Relaxed structures from a DFT study of these cases:
- bis(ethylcyclopentadienyl)ruthenium adsorbed on a full inhibitor layer of pyridine (bound by pyridine → C5H4N* + ½ H2; 4.6 per nm²) on bare Mo(110)
- the reaction Ru(EtCp)2 → C14H17Ru* + H* (by C-H scission; Ru(EtCp)2 = bis(ethylcyclopentadienyl)ruthenium) at a full inhibitor layer of pyridine (bound by pyridine → C5H4N* + ½ H2; 4.6 per nm²) on bare Mo(110)
- the reaction [C5H4N]* + Ru(EtCp)2 → EtCp* + [C5H4N]Ru(EtCp)* (Ru(EtCp)2 = bis(ethylcyclopentadienyl)ruthenium) at a full inhibitor layer of pyridine (bound by pyridine → C5H4N* + ½ H2; 4.6 per nm²) on bare Mo(110)
- the reaction Ru(EtCp)2 → Ru(EtCp)* + EtCp* (Ru(EtCp)2 = bis(ethylcyclopentadienyl)ruthenium) at a full inhibitor layer of pyridine (bound by pyridine → C5H4N* + ½ H2; 4.6 per nm²) on bare Mo(110)
- bis(ethylcyclopentadienyl)ruthenium adsorbed on a full inhibitor layer of pyridine (bound by pyridine → C5H4N* + ½ H2; 4.6 per nm²), less one molecule per cell, on bare Mo(110)
- the reaction Ru(EtCp)2 → C14H17Ru* + H* (by C-H scission; Ru(EtCp)2 = bis(ethylcyclopentadienyl)ruthenium) at a full inhibitor layer of pyridine (bound by pyridine → C5H4N* + ½ H2; 4.6 per nm²), less one molecule per cell, on bare Mo(110)
- the reaction [C5H4N]* + Ru(EtCp)2 → EtCp* + [C5H4N]Ru(EtCp)* (Ru(EtCp)2 = bis(ethylcyclopentadienyl)ruthenium) at a full inhibitor layer of pyridine (bound by pyridine → C5H4N* + ½ H2; 4.6 per nm²), less one molecule per cell, on bare Mo(110)

They can include metastable forms and reference structures, such as a clean host or a free molecule. Learned potentials proposed many of the starting structures, and made any amorphous part.

A slab (C49H46Mo88N7Ru), relaxed in r2SCAN+rVV10 with the first 44 atoms held:
191
Lattice="12.9631 0 0 -6.1003 11.8623 0 0 0 32.5" pbc="T T F"
Mo 6.482 0 6
Mo 9.15 0.539 6
Mo 11.819 1.078 6
Mo 1.525 1.618 6
Mo 4.194 2.157 6
Mo 6.863 2.696 6
Mo 9.532 3.235 6
Mo -0.762 3.774 6
Mo 1.906 4.314 6
Mo 4.575 4.853 6
Mo 7.244 5.392 6
Mo -3.05 5.931 6
Mo -0.381 6.47 6
Mo 2.288 7.01 6
Mo 4.957 7.549 6
Mo 7.625 8.088 6
Mo -2.669 8.627 6
Mo 0 9.166 6
Mo 2.669 9.706 6
Mo 5.338 10.245 6
Mo -4.957 10.784 6
Mo -2.288 11.323 6
Mo 0 0 8.223
Mo 2.669 0.539 8.223
Mo 5.338 1.078 8.223
Mo 8.007 1.618 8.223
Mo 10.676 2.157 8.223
Mo 0.381 2.696 8.223
Mo 3.05 3.235 8.223
Mo 5.719 3.774 8.223
Mo 8.388 4.314 8.223
Mo -1.906 4.853 8.223
Mo 0.763 5.392 8.223
Mo 3.431 5.931 8.223
Mo 6.1 6.47 8.223
Mo 8.769 7.01 8.223
Mo -1.525 7.549 8.223
Mo 1.144 8.088 8.223
Mo 3.813 8.627 8.223
Mo 6.482 9.166 8.223
Mo -3.813 9.706 8.223
Mo -1.144 10.245 8.223
Mo 1.525 10.784 8.223
Mo 4.194 11.323 8.223
Mo 1.548 1.606 10.434
Mo 4.171 2.162 10.444
Mo 6.873 2.694 10.427
Mo -0.772 3.788 10.395
Mo 2.298 7.009 10.435
Mo 5.313 10.251 10.393
Mo -2.275 11.292 10.439
Mo 6.486 0.005 10.468
Mo 9.125 0.533 10.485
Mo 11.82 1.074 10.477
Mo 9.546 3.249 10.451
Mo 1.881 4.297 10.483
Mo 4.562 4.834 10.464
Mo 7.244 5.389 10.462
Mo 9.891 5.958 10.46
Mo -0.388 6.469 10.466
Mo 4.97 7.544 10.452
Mo 7.622 8.105 10.457
Mo -2.66 8.632 10.47
Mo 0.026 9.195 10.509
Mo 2.679 9.715 10.525
Mo -4.973 10.768 10.467
Mo 5.365 1.078 12.532
Mo 2.61 0.522 12.585
Mo 8.023 1.663 12.566
Mo 10.678 2.159 12.625
Mo 5.725 3.788 12.612
Mo 8.39 4.318 12.595
Mo -1.852 4.821 12.624
Mo 0.777 5.355 12.618
Mo 3.384 5.861 12.61
Mo 6.062 6.443 12.604
Mo 8.713 7.055 12.616
Mo -1.55 7.534 12.62
Mo 1.09 7.982 12.613
Mo 3.827 8.635 12.612
Mo -1.162 10.265 12.628
Mo 6.853 11.823 12.584
Mo 0.321 2.661 12.665
Mo 6.466 9.098 12.686
Mo -3.725 9.774 12.71
Mo 4.179 11.352 12.733
Mo 3.148 3.193 12.763
Mo 1.642 10.668 12.994
H 5.75 10.663 13.646
C 6.847 0.846 14.201
C 1.104 1.398 14.204
C -2.592 6.325 14.199
C -1.238 3.31 14.274
N -0.148 4.243 14.272
N 5.247 5.235 14.283
N 9.254 5.441 14.263
N -0.167 11.617 14.31
N 2.461 1.785 14.37
C 4.071 4.418 14.376
N 2.753 8.265 14.419
C 1.597 9.038 14.486
C 7.305 8.884 14.666
N -4.317 9.173 14.705
C 3.432 11.355 14.873
H 9.674 0.578 14.984
H 2.358 11.264 15.107
H 12.372 0.497 15.197
C 0.472 0.691 15.276
H 7.877 2.384 15.286
H 6.778 6.243 15.254
H 4.031 6.921 15.347
C 7.187 1.555 15.394
H 1.213 5.378 15.36
C 5.911 5.619 15.425
C -1.994 6.685 15.44
H -1.098 7.293 15.399
C 3.123 1.39 15.506
H 7.984 4.317 15.459
C 0.413 4.652 15.459
C 8.816 5.007 15.49
C 3.091 7.435 15.457
H 4.146 1.729 15.57
H 10.408 2.241 15.618
C 11.267 2.902 15.566
C 0.744 8.795 15.589
H -0.213 9.286 15.603
H -1.552 10.7 15.556
C -0.723 11.388 15.557
C 3.621 4.179 15.715
H 2.682 3.664 15.838
H -2.567 9.321 15.772
H 5.628 8.335 15.889
C 6.681 8.578 15.889
C -3.631 9.158 15.857
H 5.234 10.688 15.911
H 3.887 9.587 16.048
C 4.15 10.643 16.033
C 1.159 0.336 16.408
C 2.518 0.692 16.516
C 6.715 1.205 16.625
C -2.473 6.258 16.646
C 2.33 7.311 16.587
C 1.097 7.981 16.644
C 5.774 0.153 16.695
C -1.101 3.306 16.725
C -0.009 4.202 16.67
C 5.508 5.292 16.684
C 9.377 5.393 16.671
C 4.312 4.555 16.832
C 7.386 8.573 17.079
C -4.22 8.883 17.071
H -5.434 11.652 17.205
C 3.771 11.262 17.345
H 3.095 0.428 17.392
H 2.673 6.664 17.384
H 7.024 1.738 17.514
H 6.093 5.63 17.53
H 0.425 7.845 17.485
H 0.481 4.559 17.568
H 8.979 5 17.598
H -1.983 6.552 17.566
H -0.794 11.744 17.634
H -1.49 2.974 17.68
H 1.744 10.418 17.747
H 11.608 0.727 17.787
H 3.93 4.308 17.818
H 6.89 8.315 18.004
H -3.621 8.867 17.973
C 2.529 11.1 18.039
C 10.618 0.393 18.057
H 4.95 7.916 18.716
C 8.598 0.142 19.148
C 9.836 0.861 19.16
H 2.113 7.89 19.231
Ru 4.107 10.601 19.43
C 4.863 8.576 19.568
H 6.851 9.632 19.664
H 7.788 0.262 19.852
H 10.129 1.611 19.88
C 5.861 9.478 20.065
H 3.401 5.949 20.166
C 2.441 7.892 20.272
C 3.694 8.7 20.39
H 1.706 5.88 20.665
C 2.631 6.453 20.755
H 1.649 8.38 20.847
C 5.314 10.158 21.195
C 3.985 9.677 21.396
H 2.948 6.429 21.799
H 5.817 10.907 21.788
H 3.3 9.999 22.167

A slab (C44H42Mo88N6Ru), relaxed in r2SCAN+rVV10 with the first 44 atoms held:
181
Lattice="12.9631 0 0 -6.1003 11.8623 0 0 0 30" pbc="T T F"
Mo 6.482 0 6
Mo 9.15 0.539 6
Mo 11.819 1.078 6
Mo 1.525 1.618 6
Mo 4.194 2.157 6
Mo 6.863 2.696 6
Mo 9.532 3.235 6
Mo -0.762 3.774 6
Mo 1.906 4.314 6
Mo 4.575 4.853 6
Mo 7.244 5.392 6
Mo -3.05 5.931 6
Mo -0.381 6.47 6
Mo 2.288 7.01 6
Mo 4.957 7.549 6
Mo 7.625 8.088 6
Mo -2.669 8.627 6
Mo 0 9.166 6
Mo 2.669 9.706 6
Mo 5.338 10.245 6
Mo -4.957 10.784 6
Mo -2.288 11.323 6
Mo 0 0 8.223
Mo 2.669 0.539 8.223
Mo 5.338 1.078 8.223
Mo 8.007 1.618 8.223
Mo 10.676 2.157 8.223
Mo 0.381 2.696 8.223
Mo 3.05 3.235 8.223
Mo 5.719 3.774 8.223
Mo 8.388 4.314 8.223
Mo -1.906 4.853 8.223
Mo 0.763 5.392 8.223
Mo 3.431 5.931 8.223
Mo 6.1 6.47 8.223
Mo 8.769 7.01 8.223
Mo -1.525 7.549 8.223
Mo 1.144 8.088 8.223
Mo 3.813 8.627 8.223
Mo 6.482 9.166 8.223
Mo -3.813 9.706 8.223
Mo -1.144 10.245 8.223
Mo 1.525 10.784 8.223
Mo 4.194 11.323 8.223
Mo 11.803 1.086 10.442
Mo 6.908 2.672 10.429
Mo -0.739 3.753 10.42
Mo 4.582 4.855 10.449
Mo 2.269 7.014 10.439
Mo -2.628 8.609 10.433
Mo 2.687 9.683 10.429
Mo 6.461 0.003 10.453
Mo 9.153 0.525 10.488
Mo 1.54 1.595 10.452
Mo 4.179 2.171 10.454
Mo 9.554 3.248 10.491
Mo 1.909 4.313 10.463
Mo 7.247 5.378 10.482
Mo 9.895 5.937 10.456
Mo -0.377 6.458 10.484
Mo 4.962 7.521 10.459
Mo 7.606 8.1 10.456
Mo 0.021 9.181 10.491
Mo 5.34 10.243 10.463
Mo -4.952 10.788 10.45
Mo -2.288 11.311 10.48
Mo 5.356 1.06 12.598
Mo 8.007 1.675 12.627
Mo 10.692 2.193 12.649
Mo 0.379 2.739 12.57
Mo 3.062 3.2 12.611
Mo 5.744 3.739 12.624
Mo 0.78 5.434 12.64
Mo 3.412 5.882 12.606
Mo 8.792 6.998 12.602
Mo -1.516 7.608 12.636
Mo 1.144 8.1 12.644
Mo 3.818 8.67 12.579
Mo 6.48 9.152 12.618
Mo -3.796 9.659 12.625
Mo 4.191 11.353 12.644
Mo 6.841 11.829 12.603
Mo 2.612 0.591 12.654
Mo 8.304 4.3 12.698
Mo -1.888 4.876 12.682
Mo 6.037 6.53 12.661
Mo -1.223 10.221 12.678
Mo 1.573 10.815 12.699
C -5.103 10.332 14.241
C 6.744 0.161 14.258
C -1.178 3.325 14.252
N -0.072 4.224 14.271
C 4.544 4.439 14.263
N 4.776 5.848 14.346
C -2.779 6.033 14.271
N 2.127 9.229 14.288
C 3.236 10.133 14.251
N -4.734 11.714 14.334
N 8.839 5.588 14.373
N -0.661 11.466 14.354
H 8.197 1.356 15.335
C 7.194 0.935 15.374
H 3.945 2.708 15.415
C 4.051 3.788 15.44
H 1.366 5.23 15.403
C -2.239 6.731 15.399
H -1.195 7.029 15.362
H 7.117 8.652 15.38
C 7.337 9.715 15.421
C 1.197 0.519 15.526
H 1.505 1.56 15.515
H 10.546 2.082 15.51
C 11.386 2.772 15.507
C 0.536 4.533 15.475
H 7.104 5.438 15.514
C 8.11 5.843 15.513
C 4.464 6.525 15.505
H 4.65 7.596 15.476
H 0.77 8.173 15.468
C 1.631 8.832 15.519
C 3.802 10.523 15.507
H -2.356 11.104 15.506
H 4.673 11.173 15.483
C -1.404 11.624 15.501
C 6.411 1.122 16.487
C -2.988 6.973 16.523
C 5.146 0.494 16.56
C 3.804 4.485 16.596
C 4 5.89 16.621
C 8.638 6.512 16.581
C 7.195 10.408 16.596
C -5.397 11.775 16.645
C -0.941 3.076 16.676
C 0.137 3.993 16.656
C 2.169 9.23 16.7
C 3.298 10.091 16.7
H 8.458 3.533 17.11
H 6.765 1.727 17.314
H 4.517 0.585 17.437
H -2.556 7.503 17.364
H 3.473 3.963 17.487
H 3.791 6.473 17.51
H 8.024 6.668 17.46
H 6.82 9.91 17.484
H 0.602 0.491 17.554
H -1.265 2.632 17.607
H 0.657 4.269 17.565
H 1.729 8.879 17.625
H 3.76 10.393 17.634
H 8.931 0.928 17.679
C 9.008 3.152 17.958
C 9.264 1.779 18.258
C 9.641 3.942 18.963
H 9.643 5.02 19.009
H 5.501 1.626 19.194
H 1.42 11.326 19.164
C 10.055 1.707 19.449
H -0.304 11.102 19.425
H 11.493 0.146 19.483
H 5.714 4.267 19.641
Ru 8.142 2.667 19.904
C 10.284 3.056 19.882
C 0.678 10.982 19.888
H 3.769 11.511 19.907
C 10.602 0.449 20.05
C 6.042 2.084 20.007
H 0.828 9.915 20.063
C 6.149 3.487 20.247
H 10.844 3.353 20.756
C 6.77 1.385 21.025
C 0.785 11.764 21.192
C 6.941 3.67 21.421
C 10.959 0.566 21.525
H 11.762 1.289 21.683
H 1.737 11.543 21.683
C 7.32 2.378 21.898
H 7.207 4.616 21.867
H 0.003 11.424 21.882
H 5.195 11.47 21.922
H 10.094 0.897 22.103
H 7.919 2.177 22.774

A slab (C44H42Mo88N6Ru), relaxed in r2SCAN+rVV10 with the first 44 atoms held:
181
Lattice="12.9631 0 0 -6.1003 11.8623 0 0 0 30" pbc="T T F"
Mo 6.482 0 6
Mo 9.15 0.539 6
Mo 11.819 1.078 6
Mo 1.525 1.618 6
Mo 4.194 2.157 6
Mo 6.863 2.696 6
Mo 9.532 3.235 6
Mo -0.762 3.774 6
Mo 1.906 4.314 6
Mo 4.575 4.853 6
Mo 7.244 5.392 6
Mo -3.05 5.931 6
Mo -0.381 6.47 6
Mo 2.288 7.01 6
Mo 4.957 7.549 6
Mo 7.625 8.088 6
Mo -2.669 8.627 6
Mo 0 9.166 6
Mo 2.669 9.706 6
Mo 5.338 10.245 6
Mo -4.957 10.784 6
Mo -2.288 11.323 6
Mo 0 0 8.223
Mo 2.669 0.539 8.223
Mo 5.338 1.078 8.223
Mo 8.007 1.618 8.223
Mo 10.676 2.157 8.223
Mo 0.381 2.696 8.223
Mo 3.05 3.235 8.223
Mo 5.719 3.774 8.223
Mo 8.388 4.314 8.223
Mo -1.906 4.853 8.223
Mo 0.763 5.392 8.223
Mo 3.431 5.931 8.223
Mo 6.1 6.47 8.223
Mo 8.769 7.01 8.223
Mo -1.525 7.549 8.223
Mo 1.144 8.088 8.223
Mo 3.813 8.627 8.223
Mo 6.482 9.166 8.223
Mo -3.813 9.706 8.223
Mo -1.144 10.245 8.223
Mo 1.525 10.784 8.223
Mo 4.194 11.323 8.223
Mo 11.803 1.086 10.442
Mo 6.907 2.672 10.429
Mo -0.74 3.753 10.42
Mo 4.583 4.856 10.448
Mo 2.269 7.015 10.439
Mo -2.627 8.607 10.429
Mo 2.686 9.684 10.428
Mo 6.461 0.004 10.454
Mo 9.153 0.526 10.488
Mo 1.538 1.594 10.453
Mo 4.179 2.171 10.453
Mo 9.553 3.249 10.49
Mo 1.909 4.313 10.462
Mo 7.247 5.379 10.482
Mo 9.895 5.937 10.456
Mo -0.377 6.458 10.482
Mo 4.963 7.523 10.46
Mo 7.607 8.101 10.457
Mo 0.021 9.181 10.49
Mo 5.34 10.244 10.464
Mo -4.952 10.788 10.451
Mo -2.289 11.311 10.481
Mo 5.357 1.061 12.598
Mo 8.009 1.677 12.627
Mo 0.377 2.74 12.57
Mo 3.059 3.2 12.61
Mo 5.745 3.739 12.624
Mo 0.779 5.434 12.638
Mo 3.413 5.882 12.604
Mo 8.793 7.002 12.603
Mo -1.519 7.607 12.633
Mo 1.146 8.101 12.642
Mo 3.817 8.67 12.579
Mo 6.476 9.147 12.619
Mo -3.799 9.659 12.626
Mo 4.193 11.353 12.645
Mo 6.843 11.826 12.602
Mo 2.611 0.596 12.657
Mo 10.691 2.194 12.651
Mo 8.304 4.299 12.696
Mo -1.885 4.878 12.681
Mo 6.036 6.532 12.664
Mo -1.224 10.219 12.676
Mo 1.571 10.817 12.698
C -5.067 10.344 14.247
C 6.736 0.153 14.262
C -1.187 3.326 14.255
N -0.08 4.224 14.267
C 4.538 4.436 14.26
N 4.776 5.844 14.346
C -2.78 6.037 14.269
N 2.133 9.227 14.286
C 3.236 10.138 14.25
N -4.733 11.733 14.34
N 8.839 5.587 14.37
N -0.67 11.463 14.355
H 8.191 1.341 15.344
C 7.188 0.92 15.382
H 3.925 2.706 15.407
C 4.035 3.787 15.433
H 1.357 5.242 15.39
C -2.245 6.737 15.399
H -1.204 7.045 15.361
H 7.161 8.655 15.38
C 7.355 9.723 15.417
C 1.149 0.544 15.519
H 1.43 1.593 15.507
H 10.524 2.111 15.527
C 11.365 2.8 15.518
C 0.522 4.553 15.47
H 7.107 5.419 15.513
C 8.111 5.831 15.513
C 4.464 6.52 15.505
H 4.658 7.589 15.479
H 0.786 8.154 15.463
C 1.64 8.82 15.516
C 3.799 10.527 15.508
H -2.371 11.105 15.502
H 4.665 11.184 15.486
C -1.415 11.619 15.502
C 6.407 1.102 16.497
C -2.995 6.972 16.523
C 5.138 0.48 16.566
C 3.784 4.482 16.589
C 3.991 5.886 16.619
C 8.635 6.499 16.582
C 7.167 10.422 16.583
C -5.458 11.797 16.631
C -0.974 3.129 16.686
C 0.109 4.04 16.658
C 2.177 9.217 16.697
C 3.299 10.087 16.699
H 8.404 3.511 17.153
H 6.762 1.698 17.329
H 4.508 0.57 17.442
H -2.566 7.505 17.364
H 0.506 0.518 17.533
H 3.444 3.96 17.477
H 3.785 6.468 17.508
H 8.021 6.648 17.462
H 6.783 9.92 17.464
H -1.309 2.707 17.624
H 0.623 4.333 17.565
H 1.741 8.859 17.621
H 3.76 10.389 17.634
H 8.967 0.917 17.676
C 8.967 3.136 17.994
C 9.27 1.768 18.269
C 9.579 3.929 19.007
H 9.551 5.006 19.067
H 5.53 1.423 19.247
H 1.536 11.236 19.186
H 11.567 0.197 19.455
C 10.072 1.704 19.454
H -0.171 10.919 19.463
H 5.617 4.071 19.703
Ru 8.128 2.587 19.94
C 10.258 3.052 19.907
C 0.821 10.847 19.915
H 3.866 11.495 19.884
C 10.669 0.459 20.032
C 6.056 1.905 20.054
H 1.03 9.789 20.08
C 6.097 3.31 20.299
H 10.821 3.355 20.777
C 6.82 1.24 21.066
C 0.902 11.625 21.224
C 11.033 0.569 21.506
C 6.884 3.526 21.47
H 11.804 1.324 21.67
H 1.868 11.443 21.705
C 7.327 2.253 21.94
H 7.099 4.481 21.923
H 0.142 11.245 21.918
H 5.315 11.483 21.885
H 10.159 0.852 22.096
H 7.931 2.078 22.818

A slab (C44H42Mo88N6Ru), relaxed in r2SCAN+rVV10 with the first 44 atoms held:
181
Lattice="12.9631 0 0 -6.1003 11.8623 0 0 0 30" pbc="T T F"
Mo 6.482 0 6
Mo 9.15 0.539 6
Mo 11.819 1.078 6
Mo 1.525 1.618 6
Mo 4.194 2.157 6
Mo 6.863 2.696 6
Mo 9.532 3.235 6
Mo -0.762 3.774 6
Mo 1.906 4.314 6
Mo 4.575 4.853 6
Mo 7.244 5.392 6
Mo -3.05 5.931 6
Mo -0.381 6.47 6
Mo 2.288 7.01 6
Mo 4.957 7.549 6
Mo 7.625 8.088 6
Mo -2.669 8.627 6
Mo 0 9.166 6
Mo 2.669 9.706 6
Mo 5.338 10.245 6
Mo -4.957 10.784 6
Mo -2.288 11.323 6
Mo 0 0 8.223
Mo 2.669 0.539 8.223
Mo 5.338 1.078 8.223
Mo 8.007 1.618 8.223
Mo 10.676 2.157 8.223
Mo 0.381 2.696 8.223
Mo 3.05 3.235 8.223
Mo 5.719 3.774 8.223
Mo 8.388 4.314 8.223
Mo -1.906 4.853 8.223
Mo 0.763 5.392 8.223
Mo 3.431 5.931 8.223
Mo 6.1 6.47 8.223
Mo 8.769 7.01 8.223
Mo -1.525 7.549 8.223
Mo 1.144 8.088 8.223
Mo 3.813 8.627 8.223
Mo 6.482 9.166 8.223
Mo -3.813 9.706 8.223
Mo -1.144 10.245 8.223
Mo 1.525 10.784 8.223
Mo 4.194 11.323 8.223
Mo 11.806 1.092 10.431
Mo 6.904 2.686 10.442
Mo 9.556 3.235 10.431
Mo -0.755 3.776 10.448
Mo -0.364 6.449 10.441
Mo 2.269 7.02 10.428
Mo 4.95 7.529 10.43
Mo 2.677 9.685 10.414
Mo 9.151 0.516 10.473
Mo 1.53 1.603 10.457
Mo 4.188 2.175 10.458
Mo 1.905 4.297 10.459
Mo 4.586 4.864 10.476
Mo 7.242 5.373 10.479
Mo -3.051 5.961 10.459
Mo 7.618 8.087 10.498
Mo -2.639 8.618 10.458
Mo 0.011 9.179 10.509
Mo 5.345 10.241 10.455
Mo -4.952 10.785 10.455
Mo -2.299 11.307 10.519
Mo 0.343 11.855 10.458
Mo 3.83 8.642 12.542
Mo 2.616 0.604 12.636
Mo 5.385 1.094 12.626
Mo 8.031 1.627 12.574
Mo 10.691 2.164 12.609
Mo 0.357 2.76 12.614
Mo 3.038 3.222 12.614
Mo 8.403 4.304 12.634
Mo -1.956 4.864 12.606
Mo 0.745 5.419 12.638
Mo 3.38 5.885 12.588
Mo 8.709 6.952 12.627
Mo 1.164 8.101 12.628
Mo 6.491 9.154 12.621
Mo 4.197 11.351 12.607
Mo 6.834 11.845 12.583
Mo 5.734 3.709 12.705
Mo 6.02 6.555 12.742
Mo -1.564 7.629 12.686
Mo -3.799 9.591 12.724
Mo 1.572 10.796 12.704
Mo -1.163 10.259 12.756
H 0.055 6.976 13.713
C -1.335 3.386 14.238
C 4.32 4.435 14.231
C 3.236 10.139 14.198
C -5.249 10.423 14.225
C 6.876 0.153 14.306
N -0.186 4.236 14.287
N 7.101 4.493 14.335
C 7.548 5.845 14.276
N 2.26 9.104 14.287
N -4.725 11.757 14.313
N 4.65 5.826 14.361
N -0.609 11.675 14.366
C -2.112 8.823 14.603
H -3.181 9.146 14.751
H -1.538 9.708 14.925
H 3.644 2.704 15.335
H 4.618 11.358 15.323
H 1.549 1.641 15.437
C 3.794 3.779 15.388
H -2.231 6.79 15.401
H 6.725 8.872 15.373
C 7.087 9.897 15.4
C 3.876 10.566 15.403
H -2.407 11.766 15.417
C 4.755 0.109 15.495
C 1.164 0.626 15.467
C 7.467 0.606 15.526
H 8.532 0.8 15.527
H 10.138 2.422 15.459
H 6.595 2.849 15.482
C 11.043 3.02 15.491
C 6.989 3.852 15.539
C 0.331 4.603 15.517
H 1.229 5.211 15.471
C 7.918 6.441 15.519
C 4.405 6.467 15.547
H 8.281 7.463 15.514
H 1.25 7.784 15.543
C 1.984 8.579 15.538
H 4.694 7.512 15.568
C -1.852 7.773 15.715
H -0.774 7.646 15.826
C 6.943 10.637 16.543
C 0.552 0.108 16.571
C 5.333 0.56 16.642
C 3.581 4.452 16.565
C 3.883 5.832 16.638
C 3.59 10.009 16.613
C 6.736 0.767 16.675
C -1.403 3.426 16.689
C -0.236 4.232 16.696
C 7.287 4.456 16.72
C 7.761 5.788 16.712
C 2.618 8.985 16.667
H -3.279 10.159 16.89
C -2.487 8.073 17.054
H 0.436 0.732 17.449
H 3.212 3.924 17.438
H 6.482 10.197 17.418
H 4.708 0.741 17.507
C -3.208 9.241 17.453
H 4.092 10.341 17.513
H 7.222 1.081 17.593
H 11.079 3.145 17.619
H 7.132 3.915 17.645
H 0.214 4.567 17.622
H 7.985 6.298 17.638
H 3.748 6.39 17.555
H 2.385 8.495 17.598
H -2.25 6.102 18.079
C -2.652 7.106 18.099
H 0.83 9.889 18.068
H 1.167 7.013 18.308
C -3.854 8.982 18.701
Ru -1.714 8.836 19.01
C 0.304 9.658 18.98
C -3.508 7.655 19.106
H -4.483 9.671 19.244
C 1.087 7.163 19.39
H -0.758 11.584 19.393
H 3.08 8.008 19.649
C 0.305 8.406 19.685
C -0.556 10.563 19.674
H 0.525 6.305 19.771
H 3.014 6.252 19.851
C 2.475 7.184 20.034
H 9.124 7.156 20.005
C -0.553 8.564 20.822
C -1.09 9.886 20.811
H 2.393 7.32 21.114
H -1.775 10.3 21.534
H -0.764 7.796 21.552

A slab (C44H42Mo88N6Ru), relaxed in r2SCAN+rVV10 with the first 44 atoms held:
181
Lattice="12.9631 0 0 -6.1003 11.8623 0 0 0 30" pbc="T T F"
Mo 6.482 0 6
Mo 9.15 0.539 6
Mo 11.819 1.078 6
Mo 1.525 1.618 6
Mo 4.194 2.157 6
Mo 6.863 2.696 6
Mo 9.532 3.235 6
Mo -0.762 3.774 6
Mo 1.906 4.314 6
Mo 4.575 4.853 6
Mo 7.244 5.392 6
Mo -3.05 5.931 6
Mo -0.381 6.47 6
Mo 2.288 7.01 6
Mo 4.957 7.549 6
Mo 7.625 8.088 6
Mo -2.669 8.627 6
Mo 0 9.166 6
Mo 2.669 9.706 6
Mo 5.338 10.245 6
Mo -4.957 10.784 6
Mo -2.288 11.323 6
Mo 0 0 8.223
Mo 2.669 0.539 8.223
Mo 5.338 1.078 8.223
Mo 8.007 1.618 8.223
Mo 10.676 2.157 8.223
Mo 0.381 2.696 8.223
Mo 3.05 3.235 8.223
Mo 5.719 3.774 8.223
Mo 8.388 4.314 8.223
Mo -1.906 4.853 8.223
Mo 0.763 5.392 8.223
Mo 3.431 5.931 8.223
Mo 6.1 6.47 8.223
Mo 8.769 7.01 8.223
Mo -1.525 7.549 8.223
Mo 1.144 8.088 8.223
Mo 3.813 8.627 8.223
Mo 6.482 9.166 8.223
Mo -3.813 9.706 8.223
Mo -1.144 10.245 8.223
Mo 1.525 10.784 8.223
Mo 4.194 11.323 8.223
Mo 11.804 1.088 10.435
Mo 6.898 2.685 10.448
Mo 9.553 3.228 10.432
Mo -0.758 3.777 10.449
Mo -0.367 6.453 10.446
Mo 2.271 7.019 10.433
Mo 4.951 7.529 10.429
Mo -2.635 8.622 10.436
Mo 2.679 9.685 10.415
Mo 9.146 0.513 10.478
Mo 1.53 1.607 10.457
Mo 4.189 2.177 10.463
Mo 1.905 4.301 10.46
Mo 4.588 4.866 10.48
Mo 7.24 5.37 10.478
Mo -3.056 5.956 10.453
Mo 7.617 8.087 10.491
Mo 0.013 9.18 10.5
Mo 5.345 10.241 10.457
Mo -4.946 10.785 10.46
Mo -2.294 11.318 10.506
Mo 0.343 11.852 10.466
Mo 3.829 8.645 12.544
Mo 2.603 0.622 12.642
Mo 5.372 1.087 12.633
Mo 8.021 1.619 12.58
Mo 10.679 2.167 12.615
Mo 0.357 2.763 12.607
Mo 3.045 3.237 12.617
Mo 8.403 4.301 12.623
Mo -1.954 4.848 12.604
Mo 3.389 5.886 12.602
Mo 8.713 6.969 12.614
Mo -1.573 7.597 12.635
Mo 1.174 8.097 12.624
Mo 6.483 9.158 12.625
Mo 4.185 11.348 12.621
Mo 6.82 11.846 12.592
Mo 5.744 3.711 12.725
Mo 0.749 5.416 12.65
Mo 6.032 6.556 12.74
Mo -3.813 9.645 12.668
Mo 1.545 10.789 12.717
Mo -1.212 10.228 12.789
H 0.044 6.958 13.702
C -1.324 3.396 14.244
C 4.318 4.439 14.247
C 3.23 10.144 14.223
C -5.202 10.422 14.22
C 6.801 0.106 14.323
N -0.15 4.21 14.3
N 7.099 4.503 14.346
C 7.57 5.846 14.258
N 2.324 9.045 14.293
N -4.749 11.782 14.32
N 4.666 5.827 14.371
N -0.689 11.654 14.377
H -2.317 7.803 14.485
C -2.044 8.918 14.56
H -3.05 9.311 14.835
H 3.639 2.715 15.36
C 3.833 3.782 15.421
C 8.147 6.397 15.446
H 8.536 7.412 15.415
H 6.895 8.795 15.364
C 7.18 9.843 15.395
C 3.835 10.585 15.441
H 4.55 11.403 15.379
H -2.491 11.773 15.412
C 4.669 0.129 15.489
C 1.095 0.629 15.477
C 7.386 0.588 15.534
H 8.453 0.77 15.542
H 1.42 1.665 15.456
H 10.148 2.425 15.457
H 6.636 2.882 15.543
C 11.07 2.997 15.493
C 0.394 4.528 15.53
H 1.304 5.117 15.488
H 1.463 7.593 15.506
C 2.095 8.469 15.528
C 7.105 3.854 15.552
C 4.521 6.452 15.582
H 4.833 7.491 15.598
H -0.439 8.136 15.738
C -1.174 8.931 15.845
H -0.611 9.857 15.944
C 7.004 10.562 16.547
C 0.521 0.065 16.579
C 5.241 0.604 16.632
C 3.709 4.441 16.618
C 8.184 5.703 16.625
C 3.539 10.022 16.649
C 6.644 0.797 16.67
C -1.343 3.347 16.694
C -0.159 4.127 16.707
C 7.627 4.405 16.682
C 4.061 5.809 16.696
C 2.637 8.933 16.683
C -1.956 8.674 17.093
H 6.582 10.087 17.424
H -3.123 10.561 17.416
H 0.369 0.674 17.461
H 4.619 0.798 17.496
H 3.377 3.908 17.502
H 8.611 6.163 17.507
H 7.124 1.136 17.582
H 11.15 3.045 17.624
H 7.584 3.848 17.61
H 0.316 4.418 17.637
H 4.007 6.352 17.631
H -1.396 6.565 17.572
H 2.396 8.429 17.608
H 4 10.388 17.559
C -2.878 9.561 17.739
C -1.963 7.447 17.834
H 1.146 10.439 18.352
C -2.871 7.58 18.929
C -3.445 8.888 18.863
Ru -1.295 9.054 19.152
C 0.626 10.085 19.228
H 1.411 8.002 19.504
H -4.187 9.29 19.536
H -3.109 6.819 19.658
C 0.758 8.795 19.833
H -0.638 11.839 19.803
C -0.329 10.823 19.99
H -0.725 6.071 20.457
H 0.98 6.112 20.905
C -0.116 8.726 20.965
C -0.785 9.988 21.055
C -0.035 6.216 21.291
H -1.5 10.262 21.815
C -0.25 7.586 21.925
H -0.194 5.42 22.019
H -1.243 7.63 22.382
H 0.469 7.723 22.742
